Relaxed structures: Ag3InAl2Se6

In Ag3InAl2Se6, one Al atom in 4 (site 3 of 3) was replaced by Zn, Cd or Pb. All runs used one cell of 24 atoms, in which the atoms and the lattice relaxed.

Zn substituting for Al (site 3 of 3) in Ag3InAl2Se6 (I-4), 1 in 4, relaxed in r2SCAN:
24
Lattice="-0.0004 -6.0455 0 -6.0253 -0.0004 0 3.0125 -3.0226 -16.9153" pbc="T T T"
Al 0 -6.045 -16.881
Ag -3.013 -3.023 -16.906
Se -1.324 -7.548 -15.587
Se 1.323 -4.543 -15.587
Ag -3.013 -6.046 -14.233
Zn 0 -3.023 -14.196
Se 1.442 -7.648 -12.835
Se -1.443 -4.443 -12.835
Ag 0 -6.045 -11.35
In -3.013 -3.023 -11.364
Se -1.619 -7.476 -9.807
Se 1.618 -4.615 -9.807
Al -3.013 -6.046 -8.482
Ag 0 -3.023 -8.433
Se -1.617 -4.657 -7.096
Se -4.409 -1.388 -7.096
In 0 -6.045 -5.605
Ag -3.013 -3.023 -5.547
Se -4.668 -4.451 -4.061
Se -1.358 -1.595 -4.061
Ag -3.013 -6.046 -2.727
Al 0 -3.023 -2.687
Se -1.518 -4.33 -1.358
Se -4.508 -1.716 -1.358

Zn substituting for Al (site 3 of 3) in Ag3InAl2Se6 (I-4), 1 in 4, relaxed in PBEsol:
24
Lattice="-0.0044 -5.9414 0 -5.9335 -0.0043 0 2.9646 -2.9685 -17.0325" pbc="T T T"
Al -0.004 -5.941 -16.983
Se -1.349 -7.43 -15.682
Se 1.34 -4.453 -15.682
Ag -2.971 -5.944 -14.317
Zn -0.002 -2.971 -14.289
Se 1.408 -7.48 -12.927
Se -1.417 -4.403 -12.927
Ag -0.004 -5.941 -11.42
In -2.969 -2.973 -11.444
Se -1.56 -7.353 -9.882
Se 1.551 -4.53 -9.882
Al -2.971 -5.944 -8.538
Ag -0.002 -2.971 -8.492
Se -1.592 -4.536 -7.146
Se -4.346 -1.41 -7.146
In -0.004 -5.941 -5.644
Ag -2.969 -2.973 -5.591
Se -4.556 -4.379 -4.096
Se -1.381 -1.567 -4.096
Ag -2.971 -5.944 -2.75
Al -0.002 -2.971 -2.707
Se -1.503 -4.296 -1.369
Se -4.435 -1.65 -1.369
Ag -0.004 -5.941 -0.014

Cd substituting for Al (site 3 of 3) in Ag3InAl2Se6 (I-4), 1 in 4, relaxed in r2SCAN:
24
Lattice="0.0093 -6.0459 0 -6.0177 0.0093 0 3.0135 -3.0276 -17.2998" pbc="T T T"
Se -1.393 -7.448 -16.077
Se 1.411 -4.644 -16.077
Cd 0.005 -3.023 -14.557
Ag -3 -6.041 -14.511
Se 1.516 -7.573 -12.979
Se -1.498 -4.519 -12.979
Ag 0.009 -6.046 -11.468
In -3.004 -3.018 -11.515
Se -1.603 -7.486 -9.935
Se 1.621 -4.606 -9.935
Al -3 -6.041 -8.621
Ag 0.005 -3.023 -8.547
Se -1.607 -4.663 -7.222
Se -4.401 -1.374 -7.222
In 0.009 -6.046 -5.727
Ag -3.004 -3.018 -5.691
Se -4.656 -4.433 -4.187
Se -1.352 -1.604 -4.187
Ag -3 -6.041 -2.882
Al 0.005 -3.023 -2.798
Se -1.519 -4.343 -1.488
Se -4.489 -1.693 -1.488
Ag 0.009 -6.046 -0.112
Al -3.004 -3.018 -0.094

Cd substituting for Al (site 3 of 3) in Ag3InAl2Se6 (I-4), 1 in 4, relaxed in PBEsol:
24
Lattice="0.0058 -5.949 0 -5.9319 0.0058 0 2.9688 -2.9774 -17.3652" pbc="T T T"
Se -1.413 -7.345 -16.118
Se 1.424 -4.553 -16.118
Ag -2.96 -5.946 -14.57
Cd 0.003 -2.974 -14.598
Se 1.484 -7.415 -13.041
Se -1.473 -4.483 -13.041
In -2.963 -2.972 -11.569
Ag 0.006 -5.949 -11.515
Se -1.544 -7.371 -9.987
Se 1.556 -4.527 -9.987
Al -2.96 -5.946 -8.659
Ag 0.003 -2.974 -8.586
Se -1.585 -4.547 -7.252
Se -4.341 -1.396 -7.252
In 0.006 -5.949 -5.75
Ag -2.963 -2.972 -5.714
Se -4.55 -4.367 -4.205
Se -1.376 -1.576 -4.205
Ag -2.96 -5.946 -2.885
Al 0.003 -2.974 -2.807
Se -1.502 -4.312 -1.483
Se -4.424 -1.632 -1.483
Ag 0.006 -5.949 -0.122
Al -2.963 -2.972 -0.072

Pb substituting for Al (site 3 of 3) in Ag3InAl2Se6 (I-4), 1 in 4, relaxed in r2SCAN:
24
Lattice="-0.0058 -6.0937 0 -6.0655 -0.0058 0 3.0298 -3.0439 -17.4371" pbc="T T T"
Se -1.457 -7.452 -16.328
Se 1.445 -4.736 -16.328
Ag -3.039 -6.097 -14.684
Pb -0.003 -3.047 -14.613
Se 1.63 -7.56 -12.967
Se -1.641 -4.628 -12.967
Ag -0.006 -6.094 -11.501
In -3.036 -3.05 -11.438
Se -1.619 -7.54 -9.939
Se 1.607 -4.647 -9.939
Al -3.039 -6.097 -8.633
Ag -0.003 -3.047 -8.538
Se -1.639 -4.709 -7.257
Se -4.432 -1.391 -7.257
In -0.006 -6.094 -5.779
Ag -3.036 -3.05 -5.717
Se -4.711 -4.489 -4.252
Se -1.36 -1.611 -4.252
Ag -3.039 -6.097 -2.943
Al -0.003 -3.047 -2.892
Se -1.532 -4.374 -1.579
Se -4.539 -1.726 -1.579
Ag -0.006 -6.094 -0.194
Al -3.036 -3.05 -0.232

Pb substituting for Al (site 3 of 3) in Ag3InAl2Se6 (I-4), 1 in 4, relaxed in PBEsol:
24
Lattice="-0.0034 -6.001 0 -5.9833 -0.0034 0 2.9899 -2.9988 -17.466" pbc="T T T"
Se -1.48 -7.333 -16.335
Se 1.473 -4.669 -16.335
Ag -2.995 -6.003 -14.683
Pb -0.002 -3 -14.644
Se 1.596 -7.413 -12.996
Se -1.603 -4.589 -12.996
Ag -0.003 -6.001 -11.522
In -2.993 -3.002 -11.476
Se -1.555 -7.428 -9.97
Se 1.548 -4.574 -9.97
Al -2.995 -6.003 -8.656
Ag -0.002 -3 -8.571
Se -1.611 -4.594 -7.274
Se -4.375 -1.411 -7.274
In -0.003 -6.001 -5.79
Ag -2.993 -3.002 -5.736
Se -4.602 -4.419 -4.261
Se -1.385 -1.585 -4.261
Ag -2.995 -6.003 -2.944
Al -0.002 -3 -2.893
Se -1.509 -4.352 -1.571
Se -4.478 -1.652 -1.571
Ag -0.003 -6.001 -0.176
Al -2.993 -3.002 -0.22
